Relaxed structures from a DFT study of CH4 adsorbed on fluorinated rutile TiO2(110), with 5.2 terminal F and 5.2 bridging F per nm²

They can include metastable forms and reference structures, such as a clean host or a free molecule. Learned potentials proposed many of the starting structures, and made any amorphous part.

A slab (CF12H16O72Ti36), relaxed in r2SCAN+rVV10 with the first 54 atoms held:
137
Lattice="10.9719 0 0 3.3121 10.4601 0 0 0 28" pbc="T T F"
H 0.694 0.504 5
H 3.074 2.247 5
H 5.455 3.991 5
H 7.835 5.734 5
H 10.216 7.477 5
H 12.597 9.221 5
H 6.2 1.511 5.433
O 2.484 1.582 5.391
O 4.865 3.325 5.391
H 8.581 3.255 5.433
H 10.962 4.998 5.433
O 7.245 5.068 5.391
H 2.371 6.741 5.433
O 9.626 6.812 5.391
H 4.751 8.485 5.433
O 12.007 8.555 5.391
H 7.132 10.228 5.433
O 3.415 10.299 5.391
O 6.676 0.872 6.001
O 9.057 2.615 6.001
O 11.438 4.358 6.001
O 2.846 6.102 6.001
O 5.227 7.845 6.001
O 7.608 9.588 6.001
Ti 0 0 7.27
Ti 5.486 0 7.27
O 9.032 0.152 7.27
O 4.321 1.591 7.27
Ti 2.381 1.743 7.27
Ti 7.867 1.743 7.27
O 11.413 1.895 7.27
O 6.701 3.335 7.27
Ti 4.761 3.487 7.27
Ti 10.247 3.487 7.27
O 2.821 3.639 7.27
O 9.082 5.078 7.27
Ti 1.656 5.23 7.27
Ti 7.142 5.23 7.27
O 5.202 5.382 7.27
O 11.463 6.821 7.27
Ti 4.037 6.973 7.27
Ti 9.523 6.973 7.27
O 7.583 7.125 7.27
O 2.871 8.565 7.27
Ti 6.417 8.717 7.27
Ti 11.903 8.717 7.27
O 9.963 8.869 7.27
O 5.252 10.308 7.27
O 6.676 0.872 8.538
O 9.057 2.615 8.538
O 11.438 4.358 8.538
O 2.846 6.102 8.538
O 5.227 7.845 8.538
O 7.608 9.588 8.538
O 2.406 1.734 9.28
O 4.786 3.478 9.28
O 7.167 5.221 9.28
O 9.548 6.964 9.28
O 11.928 8.708 9.28
O 3.337 10.451 9.28
O 8.619 0.723 10.529
Ti 6.679 0.853 10.499
O 4.76 0.998 10.545
O 11 2.466 10.53
Ti 9.059 2.595 10.499
O 7.141 2.742 10.543
O 2.409 4.21 10.529
Ti 11.441 4.338 10.498
O 9.522 4.485 10.545
O 4.789 5.953 10.53
Ti 2.848 6.082 10.499
O 11.902 6.228 10.544
O 7.17 7.696 10.529
Ti 5.23 7.825 10.499
O 3.311 7.972 10.544
O 9.55 9.44 10.53
Ti 7.61 9.568 10.498
O 5.692 9.715 10.544
Ti 1.158 0.825 10.574
Ti 3.538 2.568 10.572
Ti 5.919 4.312 10.573
Ti 8.3 6.055 10.573
Ti 10.68 7.799 10.572
Ti 13.062 9.542 10.572
O 2.393 1.739 11.821
O 4.775 3.482 11.821
O 7.155 5.225 11.821
O 9.535 6.969 11.82
O 11.917 8.712 11.822
O 3.324 10.455 11.822
O 6.696 0.858 12.521
O 9.072 2.598 12.521
O 11.457 4.344 12.52
O 2.864 6.087 12.521
O 5.245 7.83 12.522
O 7.624 9.572 12.52
Ti 5.451 0.055 13.708
Ti 7.832 1.799 13.72
Ti 10.212 3.542 13.707
Ti 12.593 5.286 13.714
Ti 4.002 7.029 13.712
Ti 6.382 8.773 13.714
O 9.028 0.168 13.814
O 4.355 1.554 13.768
O 11.409 1.911 13.806
O 6.738 3.296 13.772
O 2.818 3.655 13.807
O 9.118 5.042 13.767
O 5.199 5.397 13.807
O 11.498 6.783 13.769
O 7.579 7.141 13.808
O 2.907 8.527 13.769
O 9.96 8.885 13.805
O 5.289 10.271 13.77
Ti 10.946 0.044 13.904
Ti 2.355 1.787 13.902
Ti 4.735 3.53 13.902
Ti 7.116 5.274 13.903
Ti 9.496 7.017 13.902
Ti 11.877 8.76 13.899
F 6.68 0.866 15.018
F 9.071 2.618 15.015
F 11.448 4.352 15.018
F 2.857 6.097 15.02
F 5.238 7.84 15.02
F 7.62 9.583 15.018
F 2.428 1.69 15.653
F 4.812 3.429 15.653
F 7.193 5.173 15.654
F 9.571 6.92 15.653
F 11.953 8.655 15.652
F 3.369 10.401 15.655
H 8.589 0.402 17.076
H 7.788 1.939 17.502
H 9.54 1.744 17.742
C 8.577 1.239 17.771
H 8.395 0.863 18.776

A slab (CF12H16O72Ti36), relaxed in r2SCAN+rVV10 with the first 54 atoms held:
137
Lattice="10.9719 0 0 3.3121 10.4601 0 0 0 28" pbc="T T F"
H 0.694 0.504 5
H 3.074 2.247 5
H 5.455 3.991 5
H 7.835 5.734 5
H 10.216 7.477 5
H 12.597 9.221 5
H 6.2 1.511 5.433
O 2.484 1.582 5.391
O 4.865 3.325 5.391
H 8.581 3.255 5.433
H 10.962 4.998 5.433
O 7.245 5.068 5.391
H 2.371 6.741 5.433
O 9.626 6.812 5.391
H 4.751 8.485 5.433
O 12.007 8.555 5.391
H 7.132 10.228 5.433
O 3.415 10.299 5.391
O 6.676 0.872 6.001
O 9.057 2.615 6.001
O 11.438 4.358 6.001
O 2.846 6.102 6.001
O 5.227 7.845 6.001
O 7.608 9.588 6.001
Ti 0 0 7.27
Ti 5.486 0 7.27
O 9.032 0.152 7.27
O 4.321 1.591 7.27
Ti 2.381 1.743 7.27
Ti 7.867 1.743 7.27
O 11.413 1.895 7.27
O 6.701 3.335 7.27
Ti 4.761 3.487 7.27
Ti 10.247 3.487 7.27
O 2.821 3.639 7.27
O 9.082 5.078 7.27
Ti 1.656 5.23 7.27
Ti 7.142 5.23 7.27
O 5.202 5.382 7.27
O 11.463 6.821 7.27
Ti 4.037 6.973 7.27
Ti 9.523 6.973 7.27
O 7.583 7.125 7.27
O 2.871 8.565 7.27
Ti 6.417 8.717 7.27
Ti 11.903 8.717 7.27
O 9.963 8.869 7.27
O 5.252 10.308 7.27
O 6.676 0.872 8.538
O 9.057 2.615 8.538
O 11.438 4.358 8.538
O 2.846 6.102 8.538
O 5.227 7.845 8.538
O 7.608 9.588 8.538
O 2.405 1.734 9.28
O 4.786 3.478 9.28
O 7.167 5.221 9.28
O 9.548 6.964 9.28
O 11.928 8.708 9.28
O 3.337 10.451 9.28
O 8.619 0.723 10.529
Ti 6.678 0.853 10.499
O 4.76 0.998 10.545
O 10.999 2.466 10.53
Ti 9.059 2.594 10.5
O 7.141 2.742 10.543
O 2.409 4.21 10.529
Ti 11.44 4.338 10.498
O 9.522 4.485 10.545
O 4.789 5.953 10.53
Ti 2.848 6.082 10.499
O 11.902 6.228 10.544
O 7.17 7.696 10.529
Ti 5.229 7.825 10.499
O 3.311 7.972 10.544
O 9.55 9.44 10.53
Ti 7.61 9.568 10.498
O 5.691 9.715 10.544
Ti 1.158 0.825 10.572
Ti 3.538 2.568 10.573
Ti 5.919 4.312 10.573
Ti 8.3 6.055 10.573
Ti 10.68 7.799 10.573
Ti 13.06 9.541 10.573
O 2.393 1.739 11.82
O 4.775 3.482 11.821
O 7.155 5.225 11.821
O 9.535 6.969 11.821
O 11.916 8.712 11.822
O 3.324 10.455 11.822
O 6.697 0.858 12.521
O 9.073 2.598 12.522
O 11.457 4.344 12.52
O 2.864 6.087 12.521
O 5.245 7.83 12.521
O 7.624 9.572 12.52
Ti 5.451 0.056 13.707
Ti 7.832 1.799 13.72
Ti 10.213 3.542 13.708
Ti 12.593 5.286 13.714
Ti 4.002 7.029 13.712
Ti 6.383 8.772 13.714
O 9.028 0.168 13.814
O 4.355 1.554 13.767
O 11.409 1.911 13.806
O 6.738 3.297 13.772
O 2.818 3.655 13.808
O 9.118 5.042 13.768
O 5.199 5.397 13.807
O 11.498 6.783 13.77
O 7.579 7.141 13.808
O 2.908 8.527 13.769
O 9.961 8.885 13.807
O 5.289 10.271 13.769
Ti 10.947 0.044 13.9
Ti 2.355 1.787 13.902
Ti 4.735 3.53 13.903
Ti 7.116 5.274 13.902
Ti 9.496 7.017 13.902
Ti 11.877 8.76 13.904
F 6.679 0.866 15.016
F 9.07 2.616 15.018
F 11.448 4.352 15.018
F 2.857 6.097 15.02
F 5.238 7.84 15.02
F 7.62 9.584 15.018
F 2.429 1.689 15.653
F 4.812 3.429 15.654
F 7.192 5.173 15.654
F 9.571 6.921 15.654
F 11.955 8.652 15.654
F 3.368 10.403 15.652
H 8.948 0.655 17.079
H 7.717 1.872 17.512
H 7.379 0.139 17.732
C 8.149 0.907 17.773
H 8.556 0.957 18.78

A slab (CF12H16O72Ti36), relaxed in r2SCAN+rVV10 with the first 54 atoms held:
137
Lattice="10.9719 0 0 3.3121 10.4601 0 0 0 28" pbc="T T F"
H 0.694 0.504 5
H 3.074 2.247 5
H 5.455 3.991 5
H 7.835 5.734 5
H 10.216 7.477 5
H 12.597 9.221 5
H 6.2 1.511 5.433
O 2.484 1.582 5.391
O 4.865 3.325 5.391
H 8.581 3.255 5.433
H 10.962 4.998 5.433
O 7.245 5.068 5.391
H 2.371 6.741 5.433
O 9.626 6.812 5.391
H 4.751 8.485 5.433
O 12.007 8.555 5.391
H 7.132 10.228 5.433
O 3.415 10.299 5.391
O 6.676 0.872 6.001
O 9.057 2.615 6.001
O 11.438 4.358 6.001
O 2.846 6.102 6.001
O 5.227 7.845 6.001
O 7.608 9.588 6.001
Ti 0 0 7.27
Ti 5.486 0 7.27
O 9.032 0.152 7.27
O 4.321 1.591 7.27
Ti 2.381 1.743 7.27
Ti 7.867 1.743 7.27
O 11.413 1.895 7.27
O 6.701 3.335 7.27
Ti 4.761 3.487 7.27
Ti 10.247 3.487 7.27
O 2.821 3.639 7.27
O 9.082 5.078 7.27
Ti 1.656 5.23 7.27
Ti 7.142 5.23 7.27
O 5.202 5.382 7.27
O 11.463 6.821 7.27
Ti 4.037 6.973 7.27
Ti 9.523 6.973 7.27
O 7.583 7.125 7.27
O 2.871 8.565 7.27
Ti 6.417 8.717 7.27
Ti 11.903 8.717 7.27
O 9.963 8.869 7.27
O 5.252 10.308 7.27
O 6.676 0.872 8.538
O 9.057 2.615 8.538
O 11.438 4.358 8.538
O 2.846 6.102 8.538
O 5.227 7.845 8.538
O 7.608 9.588 8.538
O 2.405 1.735 9.28
O 4.785 3.479 9.28
O 7.166 5.222 9.28
O 9.547 6.965 9.28
O 11.927 8.709 9.28
O 3.336 10.452 9.28
O 8.618 0.724 10.531
Ti 6.677 0.853 10.499
O 4.76 0.999 10.542
O 10.999 2.467 10.53
Ti 9.059 2.596 10.498
O 7.141 2.742 10.543
O 2.408 4.21 10.531
Ti 11.439 4.339 10.498
O 9.521 4.486 10.543
O 4.788 5.953 10.53
Ti 2.848 6.083 10.498
O 11.902 6.229 10.543
O 7.169 7.697 10.531
Ti 5.229 7.826 10.498
O 3.31 7.972 10.542
O 9.55 9.44 10.53
Ti 7.61 9.569 10.499
O 5.691 9.715 10.543
Ti 1.157 0.825 10.573
Ti 3.537 2.569 10.573
Ti 5.919 4.312 10.572
Ti 8.299 6.056 10.573
Ti 10.68 7.799 10.573
Ti 13.06 9.543 10.572
O 2.394 1.738 11.821
O 4.774 3.481 11.821
O 7.155 5.224 11.82
O 9.536 6.968 11.821
O 11.916 8.711 11.821
O 3.325 10.454 11.821
O 6.688 0.859 12.522
O 9.073 2.605 12.52
O 11.453 4.347 12.522
O 2.861 6.09 12.522
O 5.24 7.832 12.52
O 7.625 9.58 12.521
Ti 5.45 0.056 13.72
Ti 7.83 1.8 13.708
Ti 10.212 3.543 13.714
Ti 12.592 5.287 13.712
Ti 4 7.03 13.714
Ti 6.382 8.773 13.707
O 9.028 0.17 13.802
O 4.355 1.555 13.78
O 11.407 1.913 13.804
O 6.735 3.299 13.771
O 2.817 3.656 13.803
O 9.117 5.043 13.774
O 5.197 5.4 13.803
O 11.496 6.786 13.774
O 7.577 7.142 13.801
O 2.905 8.529 13.774
O 9.958 8.887 13.805
O 5.287 10.273 13.772
Ti 10.944 0.046 13.902
Ti 2.353 1.788 13.905
Ti 4.733 3.533 13.9
Ti 7.115 5.275 13.902
Ti 9.495 7.019 13.903
Ti 11.876 8.763 13.902
F 6.694 0.867 15.018
F 9.066 2.61 15.018
F 11.449 4.353 15.02
F 2.857 6.096 15.02
F 5.238 7.841 15.018
F 7.616 9.575 15.015
F 2.416 1.701 15.656
F 4.805 3.445 15.653
F 7.186 5.182 15.653
F 9.563 6.929 15.655
F 11.945 8.672 15.654
F 3.357 10.411 15.653
H 4.83 1.271 17.13
H 8.955 10.186 17.501
C 4.856 0.416 17.803
H 7.207 10.367 17.777
H 5.054 0.765 18.814

A slab (CF12H16O72Ti36), relaxed in r2SCAN+rVV10 with the first 54 atoms held:
137
Lattice="10.9719 0 0 3.3121 10.4601 0 0 0 28" pbc="T T F"
H 0.694 0.504 5
H 3.074 2.247 5
H 5.455 3.991 5
H 7.835 5.734 5
H 10.216 7.477 5
H 12.597 9.221 5
H 6.2 1.511 5.433
O 2.484 1.582 5.391
O 4.865 3.325 5.391
H 8.581 3.255 5.433
H 10.962 4.998 5.433
O 7.245 5.068 5.391
H 2.371 6.741 5.433
O 9.626 6.812 5.391
H 4.751 8.485 5.433
O 12.007 8.555 5.391
H 7.132 10.228 5.433
O 3.415 10.299 5.391
O 6.676 0.872 6.001
O 9.057 2.615 6.001
O 11.438 4.358 6.001
O 2.846 6.102 6.001
O 5.227 7.845 6.001
O 7.608 9.588 6.001
Ti 0 0 7.27
Ti 5.486 0 7.27
O 9.032 0.152 7.27
O 4.321 1.591 7.27
Ti 2.381 1.743 7.27
Ti 7.867 1.743 7.27
O 11.413 1.895 7.27
O 6.701 3.335 7.27
Ti 4.761 3.487 7.27
Ti 10.247 3.487 7.27
O 2.821 3.639 7.27
O 9.082 5.078 7.27
Ti 1.656 5.23 7.27
Ti 7.142 5.23 7.27
O 5.202 5.382 7.27
O 11.463 6.821 7.27
Ti 4.037 6.973 7.27
Ti 9.523 6.973 7.27
O 7.583 7.125 7.27
O 2.871 8.565 7.27
Ti 6.417 8.717 7.27
Ti 11.903 8.717 7.27
O 9.963 8.869 7.27
O 5.252 10.308 7.27
O 6.676 0.872 8.538
O 9.057 2.615 8.538
O 11.438 4.358 8.538
O 2.846 6.102 8.538
O 5.227 7.845 8.538
O 7.608 9.588 8.538
O 2.405 1.734 9.28
O 4.786 3.478 9.28
O 7.167 5.221 9.28
O 9.548 6.964 9.28
O 11.928 8.708 9.28
O 3.337 10.451 9.28
O 8.619 0.723 10.529
Ti 6.679 0.853 10.499
O 4.76 0.998 10.545
O 11 2.466 10.53
Ti 9.059 2.595 10.5
O 7.141 2.742 10.543
O 2.409 4.21 10.529
Ti 11.44 4.339 10.498
O 9.522 4.485 10.544
O 4.789 5.953 10.53
Ti 2.849 6.082 10.499
O 11.902 6.228 10.544
O 7.169 7.696 10.529
Ti 5.229 7.825 10.499
O 3.311 7.972 10.544
O 9.55 9.44 10.53
Ti 7.61 9.568 10.498
O 5.691 9.715 10.544
Ti 1.158 0.825 10.572
Ti 3.539 2.569 10.573
Ti 5.919 4.312 10.572
Ti 8.3 6.055 10.573
Ti 10.68 7.799 10.573
Ti 13.061 9.542 10.573
O 2.393 1.739 11.82
O 4.774 3.482 11.821
O 7.155 5.225 11.821
O 9.535 6.969 11.821
O 11.916 8.712 11.822
O 3.325 10.455 11.822
O 6.696 0.858 12.521
O 9.072 2.599 12.522
O 11.457 4.345 12.52
O 2.864 6.087 12.521
O 5.245 7.83 12.522
O 7.624 9.572 12.52
Ti 5.451 0.056 13.707
Ti 7.831 1.799 13.72
Ti 10.212 3.542 13.708
Ti 12.593 5.286 13.714
Ti 4.002 7.029 13.712
Ti 6.382 8.772 13.714
O 9.028 0.168 13.814
O 4.355 1.554 13.767
O 11.409 1.911 13.806
O 6.738 3.297 13.772
O 2.818 3.655 13.808
O 9.118 5.042 13.768
O 5.199 5.397 13.807
O 11.498 6.783 13.77
O 7.579 7.141 13.808
O 2.907 8.527 13.769
O 9.96 8.885 13.806
O 5.289 10.271 13.769
Ti 10.946 0.044 13.9
Ti 2.355 1.788 13.902
Ti 4.735 3.53 13.903
Ti 7.116 5.274 13.902
Ti 9.496 7.017 13.902
Ti 11.877 8.761 13.904
F 6.679 0.866 15.015
F 9.07 2.616 15.018
F 11.448 4.352 15.018
F 2.857 6.097 15.02
F 5.237 7.84 15.02
F 7.62 9.584 15.018
F 2.429 1.69 15.653
F 4.812 3.429 15.654
F 7.193 5.173 15.654
F 9.57 6.921 15.654
F 11.954 8.654 15.654
F 3.367 10.404 15.652
H 8.94 0.66 17.079
H 7.713 1.886 17.504
H 7.371 0.156 17.741
C 8.143 0.922 17.773
H 8.553 0.981 18.779
